Relaxed structures: Pm-3m BaMoO3(100) on Cmcm BaPd(010)

5 cells of BaMoO3(100) on 4 of BaPd(010), with [02-1] along [100]; the film is strained by +2.3% and −2.5% in the plane and +0.3% along its normal. The learned potential PET-MAD placed the film on the substrate, for up to three pairs of terminations. DFT then relaxed up to 6 Å on each side of the interface, with the rest of the substrate held and the rest of the film rigid, and the same atoms of each slab alone.

The interface (31 Ba, 15 Mo, 45 O and 16 Pd atoms), relaxed in r2SCAN+rVV10:
107
Lattice="8.7894 0 0 0 9.2219 0 0 0 34.56" pbc="T T F"
Ba 2.198 1.16 6.564
Ba 6.592 1.16 6.564
Ba 2.198 5.771 6.564
Ba 6.592 5.771 6.564
Pd 4.391 3.467 7.543
Pd 8.786 3.467 7.543
Pd 4.391 8.078 7.543
Pd 8.786 8.078 7.543
Pd 0.003 1.16 9.044
Pd 4.398 1.16 9.044
Pd 0.003 5.771 9.044
Pd 4.398 5.771 9.044
Ba 2.195 3.462 9.883
Ba 6.59 3.462 9.883
Ba 2.195 8.073 9.883
Ba 6.59 8.073 9.883
Ba 4.367 5.834 12.386
Ba 4.411 1.131 12.565
Ba 0.046 1.152 12.717
Ba 0.057 5.558 12.797
Pd 6.778 7.775 12.851
Pd 2.343 3.632 13.055
Pd 6.212 3.541 13.167
Pd 2.292 7.978 13.261
Pd 2.548 5.863 15.018
Pd 4.112 3.527 15.092
Pd 6.397 9.04 15.074
Pd 1.433 2.393 15.252
Ba 5.499 6.183 15.94
Ba 3.621 0.546 16.001
Ba 7.221 2.619 15.963
Ba 0.292 8.028 15.96
O 8.099 0.694 17.868
Mo 1.057 1.644 17.906
O 5.439 1.576 17.889
Mo 4.516 3.449 17.883
O 6.325 4.359 17.891
O 3.708 5.245 17.929
O 1.071 6.153 17.941
Mo 2.824 7.002 17.929
O 7.258 7.138 17.886
O 4.597 7.987 17.87
O 1.928 8.937 17.896
Mo 6.355 8.972 17.872
O 2.823 2.491 17.959
O 0.174 3.446 17.956
Mo 8.156 5.241 18.006
Ba 3.694 0.637 19.939
O 1.048 1.57 20.023
Ba 7.182 2.488 19.958
O 4.587 3.411 20.009
Ba 1.953 4.327 19.952
O 8.052 5.292 20.011
Ba 5.461 6.205 19.958
O 2.828 7.127 19.999
Ba 0.189 8.068 19.953
O 6.334 8.961 20.008
O 8.086 0.663 22.006
Mo 1.058 1.586 22.002
O 5.448 1.579 22.003
O 2.815 2.501 21.999
O 0.176 3.429 21.992
Mo 4.573 3.422 22.005
O 6.329 4.347 22.009
O 3.695 5.267 21.991
Mo 8.084 5.275 22.017
O 1.057 6.194 21.993
Mo 2.814 7.11 22.004
O 7.208 7.118 22.005
O 4.572 8.034 22.004
O 1.935 8.959 22.003
Mo 6.329 8.96 22.006
Ba 3.691 0.656 23.99
O 1.057 1.582 23.993
Ba 7.206 2.501 23.99
O 4.573 3.427 23.993
Ba 1.933 4.345 23.99
O 8.088 5.271 23.993
Ba 5.449 6.189 23.99
O 2.815 7.116 23.993
Ba 0.175 8.034 23.99
O 6.331 8.96 23.993
O 8.088 0.658 26.042
Mo 1.055 1.581 26.029
O 2.814 2.503 26.042
Mo 4.571 3.426 26.029
O 6.33 4.347 26.042
Mo 8.087 5.27 26.029
O 1.056 6.191 26.042
Mo 2.813 7.114 26.029
O 4.572 8.036 26.042
Mo 6.329 8.959 26.029
O 5.451 1.581 26.054
O 0.177 3.425 26.054
O 3.693 5.27 26.054
O 7.209 7.114 26.054
O 1.935 8.958 26.054
Ba 3.694 0.659 27.962
O 1.056 1.577 28.039
Ba 7.21 2.503 27.962
O 4.572 3.422 28.039
Ba 1.936 4.348 27.962
O 8.087 5.266 28.039
Ba 5.452 6.192 27.962
O 2.814 7.111 28.039
Ba 0.178 8.037 27.962
O 6.33 8.955 28.039

The strained slab of Pm-3m BaMoO3(100) alone (15 Ba, 15 Mo and 45 O atoms), relaxed in r2SCAN+rVV10:
75
Lattice="8.7894 0 0 0 9.2219 0 0 0 24" pbc="T T F"
O 8.089 0.646 6.988
O 5.453 1.569 6.994
O 2.816 2.49 6.988
O 0.179 3.413 6.994
O 6.331 4.335 6.987
O 3.695 5.258 6.994
O 1.058 6.179 6.987
O 7.211 7.102 6.994
O 4.573 8.024 6.988
O 1.937 8.947 6.994
Mo 1.057 1.569 7.066
Mo 4.573 3.413 7.066
Mo 8.089 5.258 7.066
Mo 2.815 7.102 7.066
Mo 6.331 8.946 7.066
Ba 3.694 0.646 8.928
Ba 7.21 2.491 8.928
Ba 1.937 4.335 8.928
Ba 5.452 6.18 8.928
Ba 0.179 8.024 8.928
O 1.058 1.568 9.017
O 4.574 3.413 9.017
O 8.09 5.257 9.017
O 2.816 7.101 9.017
O 6.332 8.946 9.017
O 8.09 0.646 11.014
Mo 1.058 1.568 11.027
O 5.453 1.568 11.014
O 2.816 2.49 11.014
O 0.179 3.412 11.014
Mo 4.574 3.413 11.027
O 6.332 4.335 11.014
O 3.695 5.257 11.014
Mo 8.089 5.257 11.027
O 1.058 6.179 11.014
Mo 2.816 7.101 11.027
O 7.21 7.101 11.014
O 4.574 8.023 11.014
O 1.937 8.946 11.014
Mo 6.332 8.946 11.027
Ba 3.693 0.643 13
O 1.059 1.569 13.003
Ba 7.209 2.488 13
O 4.575 3.414 13.003
Ba 1.935 4.332 13
O 8.091 5.258 13.003
Ba 5.451 6.176 13
O 2.817 7.103 13.003
Ba 0.177 8.021 13
O 6.333 8.947 13.003
Mo 1.058 1.568 15.039
Mo 4.573 3.413 15.039
Mo 8.089 5.257 15.039
Mo 2.815 7.101 15.039
Mo 6.331 8.946 15.039
O 8.09 0.645 15.051
O 5.453 1.568 15.064
O 2.816 2.49 15.051
O 0.18 3.412 15.064
O 6.332 4.334 15.051
O 3.696 5.257 15.064
O 1.058 6.178 15.051
O 7.211 7.101 15.064
O 4.574 8.023 15.051
O 1.938 8.945 15.064
Ba 3.696 0.646 16.972
O 1.058 1.564 17.049
Ba 7.212 2.49 16.972
O 4.574 3.409 17.049
Ba 1.938 4.335 16.972
O 8.09 5.253 17.049
Ba 5.454 6.179 16.972
O 2.816 7.098 17.049
Ba 0.18 8.024 16.972
O 6.332 8.942 17.049

The interface (31 Ba, 15 Mo, 45 O and 16 Pd atoms), relaxed in r2SCAN+rVV10:
107
Lattice="8.7894 0 0 0 9.2219 0 0 0 35.84" pbc="T T F"
Ba 2.198 1.16 6.952
Ba 6.592 1.16 6.952
Ba 2.198 5.771 6.952
Ba 6.592 5.771 6.952
Pd 4.391 3.467 7.932
Pd 8.786 3.467 7.932
Pd 4.391 8.078 7.932
Pd 8.786 8.078 7.932
Pd 0.003 1.16 9.433
Pd 4.398 1.16 9.433
Pd 0.003 5.771 9.433
Pd 4.398 5.771 9.433
Ba 2.195 3.462 10.271
Ba 6.59 3.462 10.271
Ba 2.195 8.073 10.271
Ba 6.59 8.073 10.271
Ba 8.775 1.104 12.78
Ba 4.388 1.201 12.78
Ba 8.744 5.716 12.852
Ba 4.426 5.812 12.851
Pd 2.095 3.44 13.571
Pd 2.278 8.086 13.569
Pd 6.489 3.481 13.683
Pd 6.674 8.043 13.683
Pd 6.572 1.149 15.137
Pd 2.188 5.766 15.138
Pd 2.182 1.15 15.184
Pd 6.586 5.762 15.251
Ba 8.598 3.057 16.1
Ba 3.997 3.653 16.09
Ba 0.362 7.868 16.092
Ba 4.55 8.455 16.101
O 4.741 0.086 18.767
Ba 2.165 1.139 18.821
O 8.378 2.188 18.768
O 3.152 3.858 18.769
O 1.173 7.638 18.769
Ba 5.792 2.934 18.949
Ba 0.445 4.952 18.941
O 6.553 5.746 18.933
Ba 3.874 6.544 18.937
Ba 7.325 8.553 18.948
O 0.4 0.247 20.81
Mo 4.757 0.195 20.83
O 6.557 1.135 20.81
O 3.924 2.025 20.81
Mo 8.357 2.076 20.829
O 1.31 2.978 20.828
Mo 3.07 3.852 20.83
O 2.161 5.747 20.807
Mo 1.254 7.644 20.83
O 3.015 8.517 20.827
O 7.457 3.901 20.862
O 4.805 4.796 20.872
Mo 6.555 5.747 20.866
O 8.307 6.698 20.87
O 5.656 7.593 20.862
O 4.79 0.219 22.88
Ba 2.162 1.136 22.878
O 8.323 2.052 22.88
Ba 5.686 2.967 22.877
O 3.041 3.887 22.879
Ba 0.418 4.833 22.871
O 6.556 5.747 22.889
Ba 3.905 6.661 22.871
O 1.282 7.606 22.879
Ba 7.427 8.526 22.878
O 0.405 0.214 24.866
Mo 4.798 0.213 24.852
O 6.555 1.137 24.867
O 3.921 2.058 24.866
Mo 8.314 2.058 24.852
O 1.282 2.981 24.867
Mo 3.04 3.902 24.852
O 7.437 3.902 24.866
O 4.798 4.826 24.867
O 2.163 5.747 24.866
Mo 6.556 5.747 24.852
O 8.313 6.67 24.867
Mo 1.282 7.591 24.852
O 5.679 7.591 24.866
O 3.04 8.514 24.867
O 4.797 0.212 26.884
Ba 2.16 1.135 26.946
O 8.313 2.057 26.884
Ba 5.675 2.98 26.946
O 3.039 3.901 26.884
Ba 0.402 4.824 26.946
O 6.555 5.745 26.884
Ba 3.917 6.668 26.946
O 1.282 7.59 26.884
Ba 7.433 8.513 26.946
Mo 4.799 0.214 28.816
Mo 8.314 2.058 28.816
Mo 3.041 3.903 28.816
Mo 6.556 5.747 28.816
Mo 1.283 7.591 28.816
O 0.404 0.215 28.892
O 6.554 1.135 28.915
O 3.919 2.059 28.892
O 1.28 2.98 28.915
O 7.435 3.904 28.892
O 4.796 4.824 28.915
O 2.161 5.748 28.892
O 8.312 6.669 28.915
O 5.677 7.592 28.892
O 3.038 8.513 28.915
